Relaxed surfaces of Rb2CsI2 (P-3m1)

Miller indices refer to the conventional cell with roughly a = 5.3 Å, c = 12.9 Å. A slab's termination, or an adsorbate's site, needn't be the most stable one. Unless it was free, the lattice is the bulk crystal's, which may come from another functional.

A (0001) slab (1 Cs, 2 I and 2 Rb atoms), relaxed in r2SCAN+rVV10:
5
Lattice="5.1416 0 0 -2.5708 4.4528 0 0 0 25.538" pbc="T T F"
Rb 0 2.969 8.164
I 2.571 1.484 10.362
Cs 0 0 12.769
I 0 2.969 15.176
Rb 2.571 1.484 17.374

A (01-13) slab (5 Cs, 10 I and 10 Rb atoms), relaxed in r2SCAN+rVV10:
25
Lattice="5.1416 0 0 -2.5708 19.0019 0 0 0 31.2628" pbc="T T F"
Rb 0 5.187 8.321
I 2.571 2.647 8.584
Cs 2.571 18.828 9.124
I 0 16.135 9.822
Rb 2.571 13.61 10.501
Rb 2.571 8.584 11.43
I 0 5.91 11.844
Cs 2.571 3.102 12.385
I 0 0.343 12.897
Rb 0 16.733 13.482
Rb 0 11.665 14.677
I 2.571 9.025 15.097
Cs 0 6.261 15.631
I 2.571 3.497 16.165
Rb 0 0.856 16.586
Rb 2.571 14.79 17.781
I 0 12.178 18.366
Cs 2.571 9.419 18.877
I 0 6.611 19.419
Rb 2.571 3.937 19.833
Rb 0 17.913 20.762
I 2.571 15.388 21.441
Cs 0 12.695 22.139
I 2.571 9.874 22.679
Rb 0 7.334 22.942
